Relaxed structures from a DFT study of O on C's site next to O on C's site in SiC (P63mc)

They can include metastable forms and reference structures, such as a clean host or a free molecule. Learned potentials proposed many of the starting structures, and made any amorphous part.

A periodic cell (C198O2Si200, charge +2), relaxed in HSE06:
400
Lattice="15.3642 0 0 -7.6821 13.3058 0 0 0 20.1129" pbc="T T T"
Si 3.072 0 0
Si 6.146 -0.001 0.006
Si 9.219 -0.001 0.004
Si 4.61 2.661 0.001
Si 7.683 2.661 0.001
Si -1.538 7.983 -0.001
Si 1.536 7.982 0.002
Si 4.61 7.983 -0.001
Si -3.075 10.645 0.001
Si -0.002 10.645 0.006
Si 3.073 10.644 0.002
C 0.007 0.003 1.885
C 3.08 0.002 1.889
C 6.155 0.001 1.896
C 9.228 0.002 1.895
C 12.299 0.003 1.888
C -1.53 2.665 1.883
C 1.543 2.664 1.884
C 4.617 2.663 1.888
C 7.689 2.662 1.89
C 10.761 2.665 1.888
C -3.068 5.327 1.881
C 0.005 5.325 1.884
C 3.079 5.324 1.885
C 6.151 5.324 1.886
C 9.221 5.326 1.882
C -4.608 7.988 1.883
C -1.533 7.987 1.885
C 1.541 7.985 1.888
C 4.614 7.985 1.886
C 7.684 7.987 1.883
C -6.144 10.648 1.886
C -3.07 10.648 1.889
C 0.005 10.65 1.895
C 3.078 10.648 1.892
C 6.149 10.647 1.885
Si 0.009 1.779 2.505
Si 3.081 1.777 2.511
Si 6.153 1.776 2.517
Si 9.225 1.776 2.514
Si 12.301 1.779 2.503
Si -1.531 4.441 2.505
Si 1.543 4.439 2.508
Si 4.616 4.437 2.512
Si 7.687 4.437 2.512
Si 10.76 4.445 2.501
Si -3.07 7.104 2.507
Si 0.004 7.101 2.51
Si 3.078 7.098 2.512
Si 6.15 7.098 2.511
Si 9.221 7.101 2.508
Si -4.606 9.762 2.511
Si -1.533 9.762 2.513
Si 1.54 9.759 2.514
Si 4.614 9.758 2.512
Si 7.685 9.76 2.511
Si -6.138 12.422 2.511
Si -3.064 12.421 2.517
Si 0.012 12.423 2.524
Si 3.083 12.422 2.516
Si 6.156 12.42 2.505
C 0.014 1.782 4.404
C 3.087 1.778 4.406
C 6.161 1.776 4.412
C 9.236 1.778 4.415
C 12.308 1.783 4.404
C -1.527 4.444 4.405
C 1.546 4.441 4.403
C 4.619 4.437 4.406
C 7.693 4.435 4.409
C 10.765 4.453 4.395
C -3.068 7.109 4.4
C 0.005 7.103 4.404
C 3.079 7.1 4.406
C 6.153 7.098 4.406
C 9.223 7.104 4.403
C -4.604 9.766 4.406
C -1.529 9.766 4.407
C 1.543 9.761 4.408
C 4.616 9.76 4.408
C 7.686 9.764 4.408
C -6.131 12.426 4.41
C -3.053 12.425 4.413
C 0.028 12.429 4.431
C 3.098 12.425 4.424
C 6.166 12.423 4.405
Si 0.02 0.009 5.011
Si 3.093 0.006 5.024
Si 6.167 0.006 5.039
Si 9.251 0.009 5.044
Si 12.325 0.007 5.006
Si -1.518 2.673 5.007
Si 1.555 2.67 5.017
Si 4.624 2.665 5.026
Si 7.694 2.662 5.029
Si 10.77 2.686 4.992
Si -3.063 5.34 5.011
Si 0.012 5.332 5.018
Si 3.084 5.326 5.023
Si 6.155 5.323 5.024
Si 9.224 5.333 5.017
Si -4.606 7.992 5.021
Si -1.531 7.993 5.02
Si 1.543 7.986 5.023
Si 4.616 7.983 5.023
Si 7.685 7.988 5.023
Si -6.14 10.649 5.023
Si -3.065 10.65 5.027
Si 0.008 10.646 5.029
Si 3.079 10.641 5.025
Si 6.15 10.646 5.023
C 0.028 0.015 6.922
C 3.1 0.005 6.914
C 6.185 0.003 6.932
C 12.353 0.019 6.937
C -1.511 2.679 6.921
C 1.56 2.67 6.909
C 4.632 2.662 6.916
C 7.706 2.654 6.924
C 10.785 2.706 6.886
C -3.058 5.348 6.9
C 0.013 5.334 6.908
C 3.087 5.325 6.912
C 6.16 5.32 6.913
C 9.229 5.333 6.908
C -4.608 7.995 6.911
C -1.533 7.994 6.908
C 1.541 7.986 6.913
C 4.617 7.983 6.912
C 7.683 7.992 6.913
C 0.006 10.649 6.915
C 3.074 10.643 6.914
C -6.145 10.656 6.914
C -3.068 10.651 6.915
C 6.141 10.657 6.918
C 9.295 0.017 6.987
Si 10.848 0.96 7.433
Si 1.579 0.902 7.531
Si 4.642 0.89 7.546
Si 13.893 0.922 7.481
Si 6.167 3.546 7.545
Si 0.039 3.572 7.528
Si 3.101 3.555 7.539
Si 9.227 3.565 7.519
Si 12.322 3.593 7.512
Si -1.521 6.228 7.534
Si 1.553 6.214 7.538
Si 4.624 6.208 7.54
Si 7.687 6.217 7.536
Si 10.762 6.225 7.533
Si -3.07 8.877 7.54
Si 0.002 8.87 7.544
Si 3.078 8.86 7.538
Si 6.145 8.875 7.54
Si 9.218 8.879 7.537
Si -4.602 11.537 7.54
Si -1.53 11.53 7.549
Si 4.596 11.53 7.536
Si 7.682 11.536 7.528
Si 7.727 0.884 7.577
Si 1.539 11.51 7.563
O 11.285 1.255 9.152
O 14.089 1.05 9.312
C 1.567 0.903 9.425
C 4.646 0.883 9.44
C 3.105 3.548 9.432
C 6.187 3.528 9.438
C 9.261 3.525 9.413
C 0.041 3.562 9.423
C 12.363 3.594 9.411
C -1.521 6.216 9.427
C 1.551 6.198 9.431
C 4.63 6.199 9.433
C 7.69 6.211 9.429
C 10.762 6.213 9.427
C -0.02 8.827 9.437
C 3.07 8.824 9.431
C -3.082 8.869 9.434
C 6.13 8.9 9.432
C 9.203 8.888 9.43
C 1.461 11.392 9.442
C -4.623 11.537 9.433
C -1.552 11.517 9.443
C 4.523 11.56 9.42
C 7.637 11.583 9.419
C 7.777 0.843 9.475
Si 0.071 0.016 10.041
Si -1.473 2.74 10.043
Si 10.834 2.787 10.027
Si 3.102 -0.001 10.059
Si 7.721 2.631 10.071
Si 1.577 2.676 10.06
Si 4.639 2.656 10.062
Si 0.016 5.34 10.056
Si 3.091 5.321 10.058
Si 6.162 5.31 10.058
Si 9.227 5.331 10.052
Si -3.047 5.368 10.056
Si -1.551 7.974 10.06
Si 1.525 7.961 10.061
Si 4.615 7.969 10.058
Si 7.671 7.996 10.054
Si 10.744 7.995 10.055
Si -3.092 10.64 10.062
Si -0.061 10.576 10.074
Si 3.015 10.563 10.059
Si 6.099 10.685 10.054
Si 9.201 10.66 10.053
Si -1.509 13.283 10.077
Si 1.502 13.072 10.226
Si 3.869 13.124 10.187
C 3.055 0.001 11.939
C 12.21 0.013 11.916
C 15.319 0.024 11.894
C 10.745 2.619 11.881
C 13.822 2.632 11.897
C 1.538 2.663 11.938
C 4.612 2.657 11.944
C 7.682 2.65 11.947
C -0.005 5.315 11.937
C 3.074 5.319 11.941
C 6.145 5.317 11.941
C 9.211 5.315 11.932
C 12.282 5.313 11.933
C -1.556 7.968 11.945
C 1.523 7.971 11.945
C 4.6 7.98 11.941
C 7.667 7.986 11.937
C 10.739 7.981 11.938
C -3.096 10.638 11.946
C 3.041 10.634 11.948
C 6.113 10.656 11.928
C 9.192 10.651 11.932
C -0.037 10.619 11.962
C -1.56 13.292 11.959
C 1.448 13.25 12.07
Si 6.098 12.427 12.53
Si 9.189 1.745 12.582
Si 0.004 1.782 12.566
Si 3.074 1.774 12.575
Si 6.138 1.763 12.582
Si 12.272 1.767 12.558
Si -1.542 4.434 12.559
Si 1.538 4.437 12.574
Si 4.609 4.431 12.575
Si 7.675 4.428 12.574
Si 10.742 4.429 12.555
Si -3.091 7.092 12.577
Si -0.015 7.09 12.577
Si 3.065 7.091 12.576
Si 6.137 7.092 12.573
Si 9.204 7.096 12.569
Si -1.567 9.738 12.587
Si 1.504 9.739 12.588
Si -4.631 9.756 12.572
Si 4.587 9.75 12.575
Si 7.658 9.762 12.564
Si -6.166 12.421 12.557
Si -3.098 12.41 12.581
Si -0.071 12.379 12.641
Si 3.008 12.389 12.644
C -0.009 1.774 14.449
C 12.281 1.77 14.444
C -1.545 4.423 14.446
C 10.745 4.418 14.443
C -6.169 12.423 14.446
C 6.123 12.426 14.429
C 3.066 1.772 14.462
C 6.14 1.765 14.47
C 9.214 1.764 14.466
C 1.531 4.432 14.46
C 4.604 4.431 14.464
C 7.675 4.428 14.461
C -3.088 7.087 14.462
C -0.013 7.089 14.465
C 3.063 7.092 14.464
C 6.136 7.092 14.461
C 9.206 7.091 14.457
C -1.558 9.745 14.474
C 1.518 9.749 14.475
C -4.629 9.755 14.46
C 4.594 9.753 14.462
C 7.664 9.758 14.452
C -3.093 12.413 14.469
C -0.036 12.395 14.512
C 3.058 12.402 14.503
Si 15.345 0 15.074
Si 1.532 2.66 15.084
Si 4.604 2.658 15.09
Si 7.674 2.655 15.091
Si 10.745 2.653 15.086
Si 13.819 2.656 15.08
Si -0.007 5.316 15.082
Si 3.068 5.319 15.087
Si 6.139 5.318 15.086
Si 9.209 5.316 15.08
Si 12.281 5.312 15.076
Si -1.551 7.973 15.092
Si 1.525 7.974 15.093
Si 4.6 7.977 15.087
Si 7.67 7.982 15.081
Si 10.741 7.979 15.085
Si -3.091 10.638 15.092
Si -0.023 10.625 15.112
Si 3.058 10.626 15.106
Si 6.129 10.647 15.075
Si 9.201 10.644 15.079
Si -4.626 13.304 15.085
Si -1.561 13.298 15.109
Si 1.511 13.294 15.104
Si 4.597 13.303 15.089
C 12.285 0 16.969
C 15.353 -0.001 16.959
C 1.53 2.658 16.966
C 4.604 2.658 16.973
C 7.678 2.656 16.973
C 10.751 2.656 16.967
C 13.821 2.657 16.963
C -0.007 5.317 16.966
C 3.068 5.319 16.97
C 6.142 5.319 16.97
C 9.215 5.318 16.964
C 12.285 5.316 16.961
C -1.544 7.977 16.974
C 1.529 7.978 16.976
C 4.603 7.981 16.97
C 7.676 7.984 16.965
C 10.748 7.982 16.968
C -3.083 10.642 16.975
C -0.01 10.634 16.989
C 3.064 10.637 16.983
C 6.137 10.647 16.961
C 9.209 10.646 16.963
C -4.62 13.304 16.969
C -1.55 13.304 16.987
C 1.526 13.301 16.983
Si 1.528 0.885 17.596
Si 4.599 0.886 17.607
Si 7.673 0.884 17.61
Si 10.748 0.884 17.602
Si 13.822 0.885 17.598
Si -0.005 3.545 17.596
Si 3.069 3.546 17.6
Si 6.142 3.546 17.602
Si 9.214 3.546 17.599
Si 12.287 3.545 17.596
Si -1.542 6.204 17.597
Si 1.531 6.204 17.6
Si 4.606 6.207 17.6
Si 7.678 6.208 17.595
Si 10.75 6.207 17.595
Si -3.08 8.868 17.601
Si -0.007 8.862 17.61
Si 3.067 8.863 17.607
Si 6.14 8.871 17.595
Si 9.212 8.871 17.596
Si -4.618 11.53 17.6
Si -1.546 11.527 17.61
Si 1.527 11.525 17.61
Si 4.602 11.529 17.6
Si 7.674 11.531 17.594
C 1.535 0.887 19.488
C 4.607 0.886 19.498
C 7.682 0.886 19.5
C 10.755 0.887 19.494
C 13.827 0.888 19.489
C 0 3.548 19.488
C 3.073 3.547 19.491
C 6.147 3.547 19.493
C 9.219 3.548 19.49
C 12.291 3.548 19.488
C -1.537 6.208 19.488
C 1.536 6.208 19.491
C 4.61 6.209 19.491
C 7.682 6.21 19.487
C 10.755 6.21 19.487
C -3.075 8.871 19.492
C -0.001 8.869 19.499
C 3.072 8.869 19.497
C 6.144 8.872 19.487
C 9.217 8.873 19.487
C -4.612 11.532 19.492
C -1.539 11.531 19.5
C 1.535 11.531 19.5
C 4.608 11.532 19.492
C 7.68 11.533 19.487
Si 0.001 0 20.108
Si 12.292 0 20.11
Si -1.535 2.662 20.107
Si 1.538 2.661 20.108
Si 10.755 2.662 20.11
Si -3.072 5.324 20.107
Si 0 5.322 20.109
Si 3.074 5.322 20.11
Si 6.147 5.323 20.11
Si 9.218 5.324 20.107
Si -4.611 7.985 20.108
Si 7.681 7.985 20.108
Si -6.148 10.646 20.11
Si 6.145 10.645 20.109

A periodic cell (C198O2Si200), relaxed in HSE06:
400
Lattice="15.3642 0 0 -7.6821 13.3058 0 0 0 20.1129" pbc="T T T"
Si 12.29 0 0.001
Si 15.362 0 0
Si 1.535 2.661 -0.001
Si 4.608 2.661 -0.001
Si 7.681 2.661 0.001
Si 10.754 2.66 0
Si 13.826 2.66 0
Si -0.002 5.321 -0.001
Si 3.072 5.321 -0.001
Si 6.145 5.321 0
Si 9.218 5.322 0
Si 12.29 5.321 -0.001
Si 1.534 7.98 0
Si 4.608 7.982 0.001
Si 7.681 7.983 -0.001
Si 3.071 10.643 0.001
Si 6.144 10.644 0
Si 1.535 13.304 0.002
C -0.001 0.001 1.888
C 3.072 0 1.884
C 6.142 0.001 1.878
C 12.293 0.001 1.887
C -1.537 2.661 1.888
C 1.537 2.662 1.886
C 4.61 2.661 1.885
C 7.683 2.661 1.885
C 10.757 2.66 1.886
C -3.073 5.321 1.886
C 0 5.321 1.886
C 3.074 5.322 1.885
C 6.147 5.322 1.886
C 9.219 5.322 1.886
C -1.538 7.981 1.881
C 1.536 7.981 1.885
C 4.61 7.982 1.887
C 7.682 7.984 1.886
C 10.753 7.984 1.883
C -3.076 10.645 1.881
C -0.002 10.639 1.877
C 3.073 10.644 1.887
C 6.145 10.645 1.887
C 9.216 10.645 1.885
C 1.537 13.303 1.887
Si 0.001 1.776 2.514
Si 3.075 1.775 2.513
Si 6.148 1.773 2.514
Si 9.22 1.774 2.514
Si 12.292 1.773 2.518
Si -1.536 4.435 2.515
Si 1.538 4.436 2.513
Si 4.611 4.435 2.514
Si 7.684 4.434 2.516
Si 10.754 4.433 2.517
Si -3.075 7.097 2.51
Si -0.001 7.097 2.513
Si 3.073 7.096 2.514
Si 6.146 7.095 2.515
Si 9.218 7.095 2.515
Si -4.611 9.758 2.511
Si -1.539 9.756 2.507
Si 1.536 9.757 2.512
Si 4.609 9.757 2.515
Si 7.681 9.758 2.515
Si -6.146 12.419 2.512
Si -3.073 12.419 2.511
Si -0.007 12.413 2.5
Si 3.077 12.418 2.517
Si 6.144 12.419 2.517
C 0.004 1.778 4.409
C 3.078 1.776 4.406
C 6.152 1.772 4.406
C 9.223 1.771 4.402
C 12.298 1.775 4.413
C -1.534 4.437 4.41
C 1.54 4.438 4.406
C 4.614 4.435 4.406
C 7.686 4.432 4.409
C 10.757 4.431 4.407
C -3.075 7.1 4.399
C 0 7.098 4.405
C 3.075 7.097 4.406
C 6.148 7.095 4.408
C 9.219 7.095 4.408
C -4.611 9.76 4.403
C -1.542 9.754 4.395
C 1.537 9.758 4.402
C 4.61 9.757 4.406
C 7.681 9.759 4.408
C -6.142 12.421 4.406
C -3.071 12.419 4.402
C -0.012 12.407 4.376
C 3.083 12.42 4.411
C 6.147 12.421 4.412
Si 0.004 0.001 5.016
Si 3.08 0.002 5.023
Si -1.535 2.664 5.026
Si 1.544 2.665 5.025
Si 4.618 2.661 5.027
Si 7.692 2.656 5.031
Si 10.759 2.65 5.043
Si -3.075 5.328 5.019
Si 0.004 5.326 5.026
Si 3.079 5.324 5.027
Si 6.151 5.32 5.029
Si 9.223 5.318 5.03
Si -4.61 7.986 5.024
Si -1.539 7.986 5.021
Si 1.538 7.986 5.026
Si 4.612 7.984 5.028
Si 7.683 7.983 5.029
Si -6.146 10.646 5.024
Si -3.073 10.645 5.022
Si -0.006 10.642 5.014
Si 3.074 10.645 5.028
Si 6.142 10.646 5.029
Si -1.53 13.302 5.023
Si 1.524 13.293 4.999
Si 12.294 0.01 5.053
C 1.494 13.264 6.839
C 0.014 0.007 6.913
C 3.085 0.003 6.909
C 10.768 2.65 6.926
C -1.528 2.67 6.934
C 1.549 2.668 6.914
C 4.624 2.662 6.914
C 7.7 2.652 6.919
C -3.07 5.338 6.898
C 0.006 5.328 6.914
C 3.082 5.325 6.913
C 6.155 5.319 6.915
C 9.226 5.319 6.919
C -4.61 7.991 6.91
C -1.538 7.987 6.906
C 1.539 7.986 6.913
C 4.613 7.984 6.914
C 7.682 7.985 6.917
C -3.074 10.647 6.909
C -0.012 10.632 6.894
C 3.074 10.648 6.911
C -6.147 10.652 6.912
C 6.138 10.651 6.918
C -1.53 13.302 6.912
C 12.308 0.021 6.965
Si 1.565 0.896 7.533
Si 4.629 0.887 7.54
Si 7.704 0.866 7.545
Si 13.864 0.902 7.491
Si 6.169 3.542 7.545
Si 9.244 3.534 7.545
Si 0.019 3.561 7.546
Si 3.092 3.553 7.541
Si 12.288 3.577 7.532
Si -1.531 6.222 7.537
Si 1.546 6.214 7.541
Si 4.621 6.21 7.543
Si 7.691 6.207 7.542
Si 10.758 6.219 7.537
Si -3.072 8.875 7.539
Si -0.002 8.871 7.538
Si 3.076 8.874 7.543
Si 6.145 8.876 7.543
Si 9.217 8.877 7.538
Si -4.605 11.535 7.538
Si -1.533 11.529 7.538
Si 1.518 11.52 7.525
Si 7.677 11.533 7.529
Si 10.663 0.836 7.574
Si 4.598 11.548 7.556
O 14.231 1.035 9.265
C 1.597 0.9 9.427
C 4.653 0.887 9.433
C 7.766 0.855 9.442
C 0.013 3.548 9.437
C 6.192 3.535 9.437
C 9.3 3.499 9.439
C 3.102 3.553 9.433
C 12.371 3.713 9.406
C 1.55 6.205 9.433
C 4.631 6.207 9.435
C 7.702 6.203 9.435
C 10.759 6.239 9.431
C -1.504 6.255 9.429
C -3.073 8.88 9.433
C 0.002 8.868 9.432
C 3.078 8.855 9.435
C 6.143 8.897 9.437
C 9.209 8.893 9.431
C -4.609 11.54 9.431
C -1.539 11.529 9.432
C 1.501 11.46 9.407
C 4.574 11.571 9.433
C 7.66 11.577 9.421
O 11.955 1.422 9.773
Si 0.101 0.014 10.034
Si -1.557 2.694 10.026
Si 3.12 0.004 10.055
Si 7.739 2.625 10.059
Si 1.564 2.677 10.055
Si 4.643 2.66 10.055
Si 10.932 2.763 10.087
Si 0.01 5.332 10.053
Si 3.091 5.326 10.055
Si 6.167 5.313 10.056
Si 9.248 5.314 10.057
Si -3.039 5.42 10.054
Si -4.615 8.007 10.055
Si -1.527 8.006 10.056
Si 1.536 7.98 10.055
Si 4.616 7.984 10.057
Si 7.681 7.992 10.055
Si -0.014 10.631 10.056
Si 3.041 10.627 10.056
Si -6.151 10.664 10.052
Si -3.073 10.651 10.055
Si 6.117 10.688 10.061
Si 1.658 13.193 10.083
Si -1.486 13.3 10.058
Si 3.981 13.159 10.255
C 3.071 0.004 11.938
C 15.336 0.02 11.897
C 13.818 2.628 11.899
C 1.542 2.664 11.938
C 4.617 2.662 11.941
C 7.69 2.659 11.944
C 10.761 2.663 11.949
C -3.073 5.337 11.94
C -0.002 5.319 11.937
C 3.077 5.323 11.941
C 6.151 5.322 11.942
C 9.223 5.323 11.941
C -4.615 7.992 11.941
C -1.541 7.988 11.944
C 1.53 7.977 11.942
C 4.608 7.984 11.943
C 7.679 7.988 11.94
C -3.081 10.647 11.942
C -0.013 10.642 11.949
C 6.134 10.651 11.94
C 9.207 10.654 11.935
C -1.546 13.304 11.945
C 3.052 10.634 11.951
C 1.485 13.292 12.003
C 4.568 13.274 12.027
Si -1.541 4.43 12.55
Si 0 1.782 12.558
Si 3.079 1.778 12.569
Si 6.152 1.77 12.571
Si 9.21 1.76 12.576
Si 12.282 1.75 12.58
Si 1.54 4.439 12.568
Si 4.614 4.435 12.57
Si 7.686 4.431 12.569
Si 10.755 4.442 12.577
Si -3.076 7.106 12.576
Si -0.007 7.095 12.571
Si 3.071 7.097 12.571
Si 6.144 7.096 12.57
Si 9.215 7.1 12.569
Si 1.521 9.75 12.577
Si -4.617 9.765 12.569
Si -1.544 9.759 12.576
Si 4.595 9.758 12.573
Si 7.671 9.762 12.566
Si -6.154 12.427 12.555
Si -3.077 12.42 12.572
Si -0.026 12.416 12.597
Si 3.022 12.4 12.629
Si 6.119 12.42 12.566
C -0.005 1.775 14.45
C -1.541 4.425 14.447
C -6.158 12.426 14.448
C 3.072 1.776 14.459
C 6.145 1.772 14.464
C 9.22 1.772 14.471
C 12.289 1.773 14.469
C 1.535 4.435 14.459
C 4.609 4.435 14.462
C 7.682 4.434 14.462
C 10.753 4.435 14.465
C -3.078 7.098 14.465
C -0.007 7.092 14.462
C 3.069 7.095 14.463
C 6.143 7.096 14.462
C 9.214 7.096 14.461
C -4.618 9.761 14.461
C -1.547 9.755 14.467
C 1.525 9.751 14.471
C 4.602 9.758 14.466
C 7.675 9.758 14.458
C -3.082 12.419 14.464
C -0.02 12.408 14.487
C 3.051 12.403 14.507
C 6.144 12.418 14.461
Si 3.066 0.002 15.079
Si 15.355 0.001 15.081
Si 1.534 2.661 15.079
Si 4.61 2.661 15.083
Si 7.682 2.659 15.086
Si 10.752 2.659 15.089
Si 13.822 2.657 15.083
Si -0.005 5.318 15.078
Si 3.072 5.322 15.083
Si 6.145 5.321 15.083
Si 9.216 5.322 15.084
Si 12.289 5.321 15.08
Si -1.542 7.982 15.086
Si 1.53 7.979 15.086
Si 4.606 7.983 15.085
Si 7.678 7.984 15.082
Si 10.749 7.985 15.084
Si -3.08 10.645 15.085
Si -0.011 10.639 15.096
Si 3.061 10.634 15.102
Si 6.14 10.645 15.084
Si 9.209 10.648 15.078
Si -1.546 13.304 15.093
Si 1.52 13.3 15.099
Si 4.6 13.299 15.087
C 3.066 0 16.966
C 6.138 0.001 16.977
C 9.21 0 16.983
C 15.36 0.001 16.967
C 1.533 2.66 16.966
C 4.606 2.661 16.969
C 7.679 2.66 16.973
C 10.753 2.66 16.974
C 13.826 2.66 16.969
C -0.004 5.319 16.965
C 3.07 5.321 16.969
C 6.144 5.321 16.97
C 9.216 5.322 16.97
C 12.29 5.32 16.967
C -1.54 7.981 16.971
C 1.533 7.979 16.972
C 4.606 7.981 16.971
C 7.679 7.984 16.968
C 10.751 7.984 16.969
C -3.079 10.644 16.97
C -0.005 10.639 16.979
C 3.068 10.636 16.983
C 6.141 10.644 16.971
C 9.213 10.647 16.965
C 4.606 13.304 16.974
Si 1.532 0.887 17.597
Si 4.603 0.887 17.599
Si 7.676 0.887 17.605
Si 10.75 0.885 17.602
Si 13.823 0.886 17.599
Si -0.003 3.546 17.598
Si 3.07 3.547 17.597
Si 6.144 3.547 17.599
Si 9.216 3.547 17.601
Si 12.289 3.547 17.599
Si -1.539 6.207 17.598
Si 1.533 6.206 17.598
Si 4.607 6.208 17.599
Si 7.68 6.209 17.599
Si 10.753 6.209 17.597
Si -3.076 8.87 17.598
Si -0.003 8.866 17.602
Si 3.069 8.865 17.605
Si 6.142 8.87 17.599
Si 9.214 8.872 17.596
Si -4.615 11.532 17.596
Si -1.542 11.531 17.601
Si 1.531 11.529 17.605
Si 4.604 11.529 17.602
Si 7.677 11.533 17.597
C 1.533 0.887 19.49
C 4.604 0.888 19.489
C 7.679 0.887 19.495
C 10.753 0.886 19.493
C 13.826 0.887 19.492
C -0.002 3.547 19.49
C 3.071 3.547 19.49
C 6.144 3.548 19.491
C 9.217 3.547 19.492
C 12.291 3.547 19.491
C -1.538 6.207 19.489
C 1.534 6.206 19.49
C 4.608 6.208 19.491
C 7.681 6.209 19.491
C 10.754 6.208 19.489
C -3.075 8.87 19.489
C -0.002 8.866 19.491
C 3.071 8.867 19.495
C 6.144 8.87 19.491
C 9.216 8.871 19.489
C -4.613 11.532 19.488
C -1.54 11.531 19.491
C 1.534 11.53 19.495
C 4.607 11.531 19.494
C 7.679 11.533 19.49
Si 3.07 0 20.111
Si 6.141 0 20.109
Si -1.538 7.981 20.11
Si 10.752 7.983 20.11
Si -3.076 10.644 20.109
Si -0.003 10.641 20.109
Si 9.216 10.645 20.111
